Relaxed structures from a DFT study of a Ge vacancy near the interface of pseudomorphic Si0.5Ge0.5 on Si(001)

They can include metastable forms and reference structures, such as a clean host or a free molecule. Learned potentials proposed many of the starting structures, and made any amorphous part.

A periodic cell (Ge59Si180, charge -2), relaxed in HSE06:
239
Lattice="12.174 0 0 0 12.174 0 0 0 33.1968" pbc="T T T"
Ge 7.912 0.602 0.702
Si 11.594 1.818 0.682
Si 3.049 3.022 0.742
Si 6.676 4.271 0.68
Ge 10.348 5.471 0.674
Ge 1.838 6.669 0.726
Si 5.468 7.972 0.696
Ge 9.118 9.165 0.709
Ge 0.631 10.312 0.707
Si 4.274 11.577 0.735
Ge 0.035 0.024 2.125
Si 3.667 1.212 2.128
Ge 7.261 2.464 2.127
Ge 11.005 3.629 2.112
Si 2.426 4.816 2.129
Ge 6.083 6.119 2.066
Ge 9.796 7.321 2.141
Si 1.237 8.5 2.136
Si 4.906 9.771 2.109
Si 8.488 10.967 2.139
Si 1.878 0.619 3.53
Si 5.461 1.794 3.542
Si 0.638 4.258 3.536
Ge 4.247 5.474 3.523
Ge 7.91 6.74 3.546
Si 11.648 7.884 3.534
Ge 3.069 9.157 3.521
Si 6.696 10.371 3.531
Ge 10.327 11.56 3.526
Ge 9.14 3.054 3.55
Si 6.105 0.005 4.929
Si 0.038 6.068 4.902
Si 3.664 7.314 4.915
Si 7.309 8.577 4.922
Ge 11.011 9.707 4.929
Si 2.485 11.013 4.925
Ge 9.741 1.216 5.016
Ge 1.244 2.432 4.966
Ge 4.893 3.621 4.979
Ge 8.518 4.894 4.998
Ge 1.859 6.665 6.323
Ge 5.494 7.91 6.307
Si 4.287 11.605 6.3
Si 7.876 0.62 6.369
Si 11.595 1.82 6.401
Si 3.062 3.057 6.394
Si 6.724 4.218 6.401
Ge 10.415 5.507 6.387
Ge 9.145 9.108 6.363
Ge 0.664 10.432 6.361
Si 11.006 3.637 7.742
Ge 4.879 9.784 7.723
Si 0.036 0.053 7.822
Ge 3.682 1.217 7.78
Si 7.32 2.414 7.775
Si 2.483 4.859 7.763
Ge 6.106 6.064 7.781
Si 9.763 7.318 7.819
Ge 1.22 8.524 7.755
Ge 8.596 11.006 7.786
Si 1.846 0.628 9.203
Si 5.524 1.865 9.178
Ge 9.203 2.989 9.161
Ge 0.641 4.25 9.161
Si 4.265 5.442 9.173
Si 7.948 6.713 9.155
Ge 3.053 9.151 9.188
Ge 6.724 10.38 9.185
Si 10.437 11.569 9.221
Ge 11.569 7.973 9.265
Ge 8.53 4.875 10.536
Ge 6.162 0.074 10.626
Si 1.246 2.438 10.588
Si 4.838 3.632 10.559
Si 0.051 6.085 10.573
Ge 3.684 7.266 10.599
Ge 7.372 8.526 10.609
Si 2.414 10.977 10.555
Ge 9.899 1.191 10.703
Si 11.061 9.852 10.697
Si 3.041 3.02 11.956
Ge 6.671 4.211 11.965
Ge 10.379 5.503 11.959
Si 1.833 6.629 11.978
Si 5.522 7.902 11.986
Si 9.204 9.242 11.998
Ge 4.222 11.624 11.951
Si 8.009 0.625 12.055
Ge 11.828 1.677 12.223
Ge 0.697 10.619 12.188
Si 3.269 1.132 13.343
Ge 1.264 8.516 13.306
Si 7.23 2.381 13.396
Ge 10.925 3.633 13.388
Si 2.395 4.816 13.359
Ge 6.049 6.071 13.416
Ge 9.719 7.362 13.378
Ge 4.935 9.757 13.352
Si 8.789 11.061 13.425
Si 0.931 0.319 14.11
Ge 5.255 1.752 14.71
Si 9.042 3.032 14.771
Si 0.588 4.238 14.771
Si 4.179 5.434 14.778
Si 7.909 6.665 14.783
Ge 11.585 7.977 14.802
Ge 3.077 9.1 14.812
Ge 6.841 10.423 14.751
Si 10.711 11.681 14.792
Ge 1.11 2.216 15.945
Ge 2.218 11.089 15.946
Si 4.785 3.621 16.139
Si 8.479 4.845 16.149
Ge 9.697 1.196 16.164
Ge 12.167 6.063 16.175
Si 3.636 7.238 16.179
Ge 7.302 8.499 16.177
Si 10.942 9.807 16.196
Si 6.008 12.168 16.159
Si 2.937 2.959 17.432
Si 4.128 11.556 17.429
Si 7.823 0.594 17.528
Si 11.53 1.849 17.549
Si 6.631 4.241 17.493
Si 10.292 5.449 17.538
Si 5.428 7.883 17.541
Si 1.824 6.681 17.57
Si 9.138 9.139 17.551
Si 0.591 10.335 17.552
Si 3.604 1.196 18.846
Si 4.782 9.747 18.836
Si 7.256 2.433 18.881
Si 10.915 3.646 18.917
Si 2.392 4.797 18.854
Si 6.051 6.058 18.888
Si 9.717 7.292 18.893
Si 1.191 8.512 18.91
Si 8.468 10.954 18.893
Si 12.131 12.172 18.887
Si 1.791 0.6 20.239
Si 5.425 1.814 20.229
Si 4.215 5.434 20.231
Si 7.88 6.681 20.245
Si 6.624 10.335 20.22
Si 10.305 11.565 20.249
Si 9.082 3.035 20.257
Si 0.577 4.252 20.258
Si 11.54 7.893 20.262
Si 3.011 9.121 20.259
Si 9.699 1.21 21.618
Si 1.188 2.421 21.612
Si 4.835 3.632 21.612
Si 8.488 4.862 21.619
Si 12.151 6.074 21.626
Si 3.622 7.277 21.597
Si 7.256 8.514 21.594
Si 10.918 9.731 21.606
Si 2.401 10.953 21.612
Si 6.045 12.164 21.595
Si 7.872 0.595 22.969
Si 11.533 1.818 22.974
Si 3.011 3.034 22.977
Si 6.662 4.249 22.976
Si 10.32 5.466 22.979
Si 1.804 6.688 22.979
Si 5.445 7.892 22.966
Si 9.089 9.121 22.962
Si 0.573 10.341 22.97
Si 4.229 11.559 22.972
Si 3.628 1.211 24.338
Si 7.278 2.423 24.336
Si 10.933 3.643 24.342
Si 2.413 4.862 24.341
Si 6.062 6.076 24.34
Si 9.711 7.299 24.332
Si 1.192 8.519 24.335
Si 4.843 9.727 24.326
Si 8.491 10.946 24.333
Si 12.145 12.168 24.337
Si 1.802 0.606 25.698
Si 5.456 1.819 25.7
Si 9.108 3.031 25.701
Si 0.587 4.259 25.703
Si 4.239 5.47 25.704
Si 7.892 6.685 25.701
Si 11.54 7.91 25.698
Si 3.021 9.126 25.696
Si 6.669 10.334 25.695
Si 10.32 11.557 25.699
Si 9.722 1.21 27.067
Si 1.203 2.435 27.064
Si 4.857 3.645 27.066
Si 8.506 4.859 27.065
Si 12.156 6.087 27.066
Si 3.632 7.301 27.06
Si 7.287 8.513 27.062
Si 10.937 9.736 27.065
Si 2.42 10.956 27.058
Si 6.069 12.165 27.058
Si 7.893 0.601 28.425
Si 11.556 1.823 28.427
Si 3.032 3.043 28.428
Si 6.683 4.251 28.431
Si 10.334 5.472 28.429
Si 1.812 6.698 28.429
Si 5.461 7.903 28.421
Si 9.112 9.127 28.429
Si 0.598 10.349 28.421
Si 4.245 11.562 28.423
Si 0.006 0.002 29.791
Si 3.644 1.217 29.789
Si 7.292 2.424 29.797
Si 10.954 3.648 29.793
Si 2.433 4.873 29.791
Si 6.073 6.079 29.789
Si 9.723 7.3 29.79
Si 1.211 8.531 29.789
Si 4.861 9.733 29.778
Si 8.511 10.958 29.793
Si 11.556 7.916 31.141
Si 6.678 10.349 31.148
Si 10.351 11.571 31.142
Si 1.834 0.605 31.167
Si 5.461 1.828 31.163
Si 9.127 3.034 31.152
Si 0.617 4.252 31.152
Si 4.256 5.479 31.168
Si 7.893 6.694 31.153
Si 3.045 9.133 31.153
Si 9.77 1.22 32.517
Si 1.241 2.435 32.534
Si 4.848 3.649 32.54
Si 8.486 4.854 32.502
Si 0.009 6.09 32.485
Si 3.671 7.321 32.522
Si 7.278 8.525 32.511
Si 10.956 9.747 32.495
Si 2.478 10.959 32.53
Si 6.058 12.167 32.515

A periodic cell (Ge59Si180, charge -1, net moment 1 μB), relaxed in HSE06:
239
Lattice="12.174 0 0 0 12.174 0 0 0 33.1968" pbc="T T T"
Ge 7.899 0.594 0.691
Si 11.582 1.815 0.675
Si 3.035 3.021 0.73
Si 6.664 4.264 0.666
Ge 10.336 5.469 0.666
Ge 1.825 6.669 0.715
Si 5.456 7.968 0.683
Ge 9.108 9.16 0.701
Ge 0.62 10.31 0.701
Si 4.26 11.573 0.725
Ge 6.065 6.111 2.046
Ge 0.016 0.02 2.116
Si 3.644 1.208 2.111
Ge 7.24 2.454 2.108
Ge 10.987 3.625 2.102
Si 2.406 4.814 2.112
Ge 9.778 7.315 2.132
Si 1.222 8.496 2.127
Si 4.886 9.764 2.095
Si 8.47 10.959 2.127
Si 1.859 0.615 3.517
Si 5.434 1.792 3.519
Ge 9.115 3.043 3.528
Si 0.62 4.255 3.521
Ge 4.225 5.475 3.498
Ge 7.886 6.729 3.527
Si 11.629 7.88 3.521
Ge 3.053 9.15 3.511
Si 6.673 10.36 3.512
Ge 10.306 11.555 3.514
Ge 1.221 2.429 4.949
Ge 4.86 3.623 4.949
Si 0.018 6.064 4.885
Si 3.644 7.304 4.904
Si 7.271 8.559 4.902
Ge 10.981 9.698 4.915
Si 2.461 11.005 4.908
Si 6.072 12.171 4.895
Ge 9.713 1.212 4.999
Ge 8.484 4.877 4.973
Si 7.83 0.62 6.331
Ge 10.386 5.489 6.346
Ge 1.841 6.652 6.308
Ge 5.465 7.896 6.309
Ge 9.102 9.09 6.332
Ge 0.637 10.422 6.338
Si 4.266 11.594 6.277
Si 11.569 1.817 6.377
Si 3.039 3.057 6.372
Si 6.679 4.222 6.374
Ge 3.667 1.213 7.744
Si 7.259 2.414 7.734
Si 10.984 3.636 7.716
Ge 1.196 8.512 7.729
Ge 4.839 9.778 7.714
Ge 8.524 10.993 7.729
Si 0 0.042 7.789
Si 2.458 4.847 7.756
Ge 6.074 6.048 7.789
Si 9.714 7.285 7.771
Si 1.828 0.625 9.148
Ge 9.138 3.012 9.082
Si 10.36 11.549 9.132
Si 5.485 1.859 9.17
Ge 0.616 4.236 9.155
Si 4.227 5.428 9.184
Si 7.924 6.703 9.152
Ge 11.528 7.913 9.19
Ge 3.011 9.152 9.183
Ge 6.68 10.379 9.178
Ge 8.511 4.858 10.529
Si 2.343 10.99 10.532
Ge 6.101 0.068 10.633
Ge 9.795 1.195 10.562
Si 1.202 2.393 10.561
Si 4.792 3.609 10.573
Si 0.032 6.077 10.564
Ge 3.654 7.274 10.595
Ge 7.343 8.524 10.598
Si 10.978 9.792 10.553
Si 7.99 0.612 12.021
Si 2.964 3.021 11.971
Ge 6.647 4.199 11.961
Ge 10.393 5.416 11.957
Si 1.793 6.7 11.979
Si 5.501 7.902 11.977
Si 9.203 9.209 11.965
Ge 0.479 10.723 12.021
Ge 4.145 11.615 11.96
Ge 11.733 1.452 12.055
Ge 1.203 8.654 13.272
Ge 4.961 9.778 13.343
Si 3.286 1.155 13.395
Si 7.242 2.371 13.384
Ge 10.962 3.478 13.355
Si 2.379 4.863 13.354
Ge 6.051 6.074 13.409
Ge 9.736 7.322 13.355
Si 8.871 11.072 13.383
Si 1.287 0.45 14.73
Ge 5.288 1.768 14.736
Si 0.586 4.229 14.745
Ge 6.903 10.441 14.733
Si 9.061 3.017 14.763
Si 4.18 5.451 14.775
Si 7.923 6.663 14.771
Ge 11.59 7.98 14.788
Ge 3.079 9.123 14.771
Si 10.847 11.718 14.772
Si 4.822 3.653 16.146
Si 8.511 4.847 16.137
Si 6.074 0.004 16.162
Ge 9.76 1.2 16.157
Ge 1.167 2.392 16.156
Ge 0.004 6.061 16.162
Si 3.64 7.266 16.167
Ge 7.338 8.51 16.162
Si 10.993 9.822 16.184
Ge 2.363 10.995 16.156
Si 7.886 0.599 17.535
Si 3.041 3.02 17.535
Si 6.672 4.255 17.495
Si 10.311 5.462 17.538
Si 5.454 7.9 17.526
Si 9.171 9.166 17.542
Si 4.257 11.571 17.524
Si 11.53 1.866 17.615
Si 1.841 6.684 17.562
Si 0.598 10.319 17.612
Si 12.157 0.006 18.925
Si 3.658 1.211 18.904
Si 7.295 2.443 18.881
Si 10.928 3.681 18.95
Si 2.428 4.846 18.904
Si 6.079 6.077 18.882
Si 9.745 7.312 18.889
Si 1.215 8.492 18.94
Si 4.841 9.73 18.883
Si 8.501 10.96 18.907
Si 7.906 6.7 20.243
Si 1.823 0.607 20.267
Si 5.48 1.829 20.261
Si 9.1 3.05 20.279
Si 0.602 4.268 20.28
Si 4.258 5.465 20.257
Si 11.556 7.893 20.281
Si 3.04 9.123 20.277
Si 6.671 10.337 20.253
Si 10.327 11.57 20.275
Si 9.719 1.22 21.633
Si 1.21 2.432 21.628
Si 4.866 3.649 21.628
Si 8.503 4.881 21.627
Si 12.169 6.082 21.649
Si 3.651 7.292 21.626
Si 7.29 8.515 21.617
Si 10.941 9.734 21.624
Si 2.427 10.955 21.629
Si 6.078 12.169 21.617
Si 7.898 0.602 22.989
Si 11.553 1.825 22.986
Si 3.036 3.044 22.986
Si 6.685 4.265 22.992
Si 10.334 5.473 22.993
Si 1.825 6.696 22.994
Si 5.473 7.904 22.987
Si 9.115 9.124 22.983
Si 0.595 10.346 22.984
Si 4.253 11.565 22.985
Si 3.644 1.217 24.345
Si 7.295 2.432 24.347
Si 9.728 7.301 24.349
Si 1.208 8.524 24.348
Si 4.862 9.736 24.342
Si 8.51 10.95 24.348
Si 12.161 12.172 24.346
Si 10.945 3.648 24.352
Si 2.428 4.867 24.351
Si 6.078 6.085 24.356
Si 1.816 0.611 25.703
Si 5.469 1.825 25.706
Si 9.121 3.036 25.711
Si 0.599 4.263 25.709
Si 4.251 5.475 25.713
Si 7.906 6.69 25.714
Si 11.555 7.913 25.709
Si 3.036 9.132 25.704
Si 6.684 10.341 25.707
Si 10.336 11.561 25.708
Si 9.73 1.212 27.073
Si 1.21 2.437 27.067
Si 4.863 3.648 27.071
Si 8.514 4.861 27.073
Si 12.164 6.088 27.072
Si 3.639 7.304 27.065
Si 7.294 8.517 27.07
Si 10.946 9.738 27.072
Si 2.427 10.959 27.062
Si 6.077 12.17 27.064
Si 7.899 0.604 28.429
Si 11.561 1.824 28.429
Si 3.036 3.044 28.429
Si 6.688 4.252 28.434
Si 10.339 5.473 28.433
Si 1.817 6.699 28.432
Si 5.465 7.904 28.424
Si 9.117 9.13 28.433
Si 0.604 10.351 28.424
Si 4.25 11.565 28.425
Si 0.005 0.002 29.79
Si 3.642 1.216 29.788
Si 7.291 2.424 29.797
Si 10.953 3.647 29.793
Si 2.431 4.872 29.79
Si 6.071 6.079 29.788
Si 9.722 7.3 29.79
Si 1.21 8.531 29.788
Si 4.859 9.733 29.777
Si 8.51 10.958 29.794
Si 9.124 3.032 31.149
Si 0.613 4.252 31.149
Si 7.89 6.693 31.15
Si 11.553 7.917 31.137
Si 3.041 9.133 31.148
Si 6.675 10.346 31.143
Si 10.348 11.57 31.14
Si 1.829 0.604 31.163
Si 5.457 1.825 31.159
Si 4.251 5.478 31.163
Si 9.76 1.217 32.513
Si 1.229 2.433 32.527
Si 4.837 3.645 32.531
Si 8.478 4.851 32.495
Si 12.172 6.089 32.479
Si 3.66 7.318 32.514
Si 7.27 8.521 32.504
Si 10.949 9.744 32.491
Si 2.467 10.957 32.523
Si 6.047 12.162 32.507
